Relaxed crystal structures

GdAlO2 (R-3m), relaxed in r2SCAN:
{"group": "R-3m", "cell": {"a": 3.746, "c": 31.687}, "sites": [["Gd", "6c", 0, 0, 0.12], ["Al", "6c", 0, 0, 0.3573], ["O", "6c", 0, 0, 0.1933], ["O", "6c", 0, 0, 0.4112]]}

GdAlO2 (P21/m), relaxed in r2SCAN:
{"group": "P2_1/m", "cell": {"a": 6.448, "b": 3.774, "c": 5.555, "beta": 110.61}, "sites": [["Gd", "2e", 0.7431, 0.25, 0.4958], ["Al", "2e", 0.1425, 0.25, 0.0005], ["O", "2e", 0.3695, 0.25, 0.2968], ["O", "2e", 0.1661, 0.25, 0.6907]]}

GdAlO2 (P4/mmm), relaxed in r2SCAN:
{"group": "P4/mmm", "cell": {"a": 3.678, "c": 18.525}, "sites": [["Al", "1a", 0, 0, 0], ["O", "2f", 0, 0.5, 0], ["Gd", "2h", 0.5, 0.5, 0.1001], ["O", "2g", 0, 0, 0.1008], ["Al", "2g", 0, 0, 0.2013], ["O", "4i", 0, 0.5, 0.2017], ["Gd", "2h", 0.5, 0.5, 0.2989], ["O", "2g", 0, 0, 0.3047], ["Al", "2g", 0, 0, 0.4059], ["Gd", "1d", 0.5, 0.5, 0.5]]}

GdAlO2 (P21/c), relaxed in r2SCAN:
{"group": "P2_1/c", "cell": {"a": 29.553, "b": 5.238, "c": 5.258, "beta": 89.79}, "sites": [["Al", "2c", 0, 0, 0.5], ["O", "4e", 0.0099, 0.7162, 0.2841], ["Gd", "4e", 0.0632, 0.9912, 0.0352], ["O", "4e", 0.0632, 0.0736, 0.4851], ["Al", "4e", 0.1264, 0.0002, 0.4974], ["O", "4e", 0.1166, 0.7161, 0.282], ["O", "4e", 0.1364, 0.2839, 0.7129], ["Gd", "4e", 0.1898, 0.0088, 0.9599], ["O", "4e", 0.1896, 0.9275, 0.5091], ["Al", "4e", 0.2526, -0.0024, 0.4938], ["O", "4e", 0.2623, 0.7169, 0.2775], ["O", "4e", 0.2436, 0.2829, 0.7112], ["Gd", "4e", 0.316, 0.9957, 0.0225], ["O", "4e", 0.3163, 0.0622, 0.4842], ["Al", "4e", 0.3806, 0.0197, 0.5065], ["Gd", "4e", 0.4387, -0.0071, -0.0002], ["Al", "2d", 0.5, 0, 0.5]]}

GdAlO2 (P21/c), relaxed in r2SCAN:
{"group": "P2_1/c", "cell": {"a": 36.776, "b": 5.236, "c": 5.27, "beta": 90.19}, "sites": [["Al", "2c", 0, 0, 0.5], ["O", "4e", 0.008, 0.7159, 0.2848], ["Gd", "4e", 0.0508, 0.9911, 0.0386], ["O", "4e", 0.0508, 0.0737, 0.4872], ["Al", "4e", 0.1015, 0, 0.5023], ["O", "4e", 0.0936, 0.7159, 0.2867], ["O", "4e", 0.1095, 0.2841, 0.718], ["Gd", "4e", 0.1524, 0.0091, 0.9659], ["O", "4e", 0.1523, 0.9267, 0.5175], ["Al", "4e", 0.203, -0.0015, 0.5044], ["O", "4e", 0.2109, 0.7147, 0.2906], ["O", "4e", 0.1954, 0.2853, 0.7187], ["Gd", "4e", 0.2543, 0.9934, 0.0398], ["O", "4e", 0.2534, 0.067, 0.495], ["Al", "4e", 0.3039, 0.0046, 0.511], ["O", "4e", 0.2985, 0.7253, 0.2856], ["O", "4e", 0.3102, 0.2741, 0.7361], ["Gd", "4e", 0.3547, 0.008, 0.9909], ["Al", "4e", 0.4019, -0.0124, 0.4971], ["Gd", "4e", 0.4515, 0.004, -0.0001], ["Al", "2d", 0.5, 0, 0.5]]}

GdAlO2 (Pmn21), relaxed in r2SCAN:
{"group": "Pmn2_1", "cell": {"a": 7.408, "b": 26.097, "c": 5.244}, "sites": [["O", "4b", 0.2106, 0.007, 0.715], ["Al", "4b", 0.2502, 0.051, -0.0007], ["Gd", "2a", 0, 0.0589, 0.508], ["Gd", "2a", 0, 0.9572, 0.9904], ["O", "2a", 0, 0.0479, 0.0736], ["O", "2a", 0, 0.9459, 0.4248], ["O", "4b", 0.2901, 0.0949, 0.2834], ["O", "4b", 0.2107, 0.1088, 0.7839], ["Al", "4b", 0.2499, 0.1527, 0.4997], ["Gd", "2a", 0, 0.1608, 0.9899], ["Gd", "2a", 0, 0.855, 0.5083], ["O", "2a", 0, 0.1492, 0.4243], ["O", "2a", 0, 0.8438, 0.0734], ["O", "4b", 0.2879, 0.1971, 0.2174], ["O", "4b", 0.2099, 0.2101, 0.7156], ["Al", "4b", 0.2522, 0.2539, -0.0024], ["Gd", "2a", 0, 0.2631, 0.5088], ["Gd", "2a", 0, 0.7527, 0.9913], ["O", "2a", 0, 0.2527, 0.0682], ["O", "2a", 0, 0.744, 0.4297], ["O", "4b", 0.282, 0.3002, 0.2767], ["O", "4b", 0.2196, 0.3106, 0.7753], ["Al", "4b", 0.2613, 0.3566, 0.5073], ["Gd", "2a", 0, 0.3576, 1.0094], ["Gd", "2a", 0, 0.6496, 0.5034], ["Al", "4b", 0.2576, 0.4514, -0.0078], ["Gd", "2a", 0, 0.4494, 0.495], ["Gd", "2a", 0, 0.5484, -0.0035]]}

GdAlO2 (P-3), relaxed in r2SCAN:
{"group": "P-3", "cell": {"a": 5.269, "c": 37.969}, "sites": [["Al", "1a", 0, 0, 0], ["Gd", "2d", "2/3", "1/3", 0.028], ["O", "6g", 0.1023, 0.3333, 0.028], ["Al", "2d", "1/3", "2/3", 0.056], ["Gd", "2c", 0, 0, 0.0841], ["O", "6g", 0.5643, 0, 0.084], ["Al", "2d", "2/3", "1/3", 0.1121], ["Gd", "2d", "1/3", "2/3", 0.14], ["O", "6g", 0.7691, 0.6667, 0.1401], ["Al", "2c", 0, 0, 0.1681], ["Gd", "2d", "2/3", "1/3", 0.1961], ["O", "6g", 0.2305, 0.3333, 0.1961], ["Al", "2d", "1/3", "2/3", 0.2239], ["Gd", "2c", 0, 0, 0.2526], ["O", "6g", 0.4384, 0.0006, 0.2521], ["Al", "2d", "2/3", "1/3", 0.2803], ["Gd", "2d", "1/3", "2/3", 0.3067], ["O", "6g", 0.8883, 0.6682, 0.3086], ["Al", "2c", 0, 0, 0.3372], ["Gd", "2d", "2/3", "1/3", 0.3627], ["Al", "2d", "1/3", "2/3", 0.3892], ["Gd", "2c", 0, 0, 0.4175], ["Al", "2d", "2/3", "1/3", 0.4453], ["Gd", "2d", "1/3", "2/3", 0.4722], ["Al", "1b", 0, 0, 0.5]]}

GdAlO2 (P-3), relaxed in r2SCAN:
{"group": "P-3", "cell": {"a": 5.366, "c": 36.035}, "sites": [["Al", "1a", 0, 0, 0], ["Gd", "2d", "2/3", "1/3", 0.0293], ["O", "6g", 0.0982, 0.3334, 0.0293], ["Al", "2d", "1/3", "2/3", 0.0585], ["Gd", "2c", 0, 0, 0.0879], ["O", "6g", 0.5683, -0.0001, 0.0878], ["Al", "2d", "2/3", "1/3", 0.1171], ["Gd", "2d", "1/3", "2/3", 0.1461], ["O", "6g", 0.7649, 0.6668, 0.1463], ["Al", "2c", 0, 0, 0.1758], ["Gd", "2d", "2/3", "1/3", 0.2047], ["O", "6g", 0.2364, 0.334, 0.2048], ["Al", "2d", "1/3", "2/3", 0.2333], ["Gd", "2c", 0, 0, 0.2654], ["O", "6g", 0.4289, -0.0005, 0.2634], ["Al", "2d", "2/3", "1/3", 0.2933], ["Gd", "2d", "1/3", "2/3", 0.318], ["O", "6g", 0.9042, 0.6532, 0.3225], ["Gd", "2c", 0, 0, 0.3648], ["Gd", "2d", "2/3", "1/3", 0.3818], ["Al", "6g", 0.1698, 0.3384, 0.4367], ["Gd", "2d", "2/3", "1/3", 0.4827], ["Al", "1b", 0, 0, 0.5]]}

GdAlO2 (P4/mmm), relaxed in r2SCAN:
{"group": "P4/mmm", "cell": {"a": 3.727, "c": 3.5}, "sites": [["Al", "1a", 0, 0, 0], ["O", "2f", 0, 0.5, 0], ["Gd", "1d", 0.5, 0.5, 0.5]]}

GdAlO2 (P-3), relaxed in r2SCAN:
{"group": "P-3", "cell": {"a": 5.27, "c": 25.281}, "sites": [["Gd", "2c", 0, 0, 0.1236], ["Gd", "2c", 0, 0, 0.3738], ["Gd", "2d", "1/3", "2/3", 0.0411], ["Gd", "2d", "1/3", "2/3", 0.289], ["Gd", "2d", "1/3", "2/3", 0.5419], ["Gd", "2d", "1/3", "2/3", 0.7924], ["Al", "1a", 0, 0, 0], ["Al", "1b", 0, 0, 0.5], ["Al", "2c", 0, 0, 0.2474], ["Al", "2d", "1/3", "2/3", 0.162], ["Al", "2d", "1/3", "2/3", 0.4158], ["Al", "2d", "1/3", "2/3", 0.668], ["Al", "2d", "1/3", "2/3", 0.9161], ["O", "6g", 0, 0.4361, 0.3738], ["O", "6g", 0.1024, 0.769, 0.4579], ["O", "6g", 0.1044, 0.3326, 0.7103], ["O", "6g", 0.1133, 0.335, 0.2049]]}
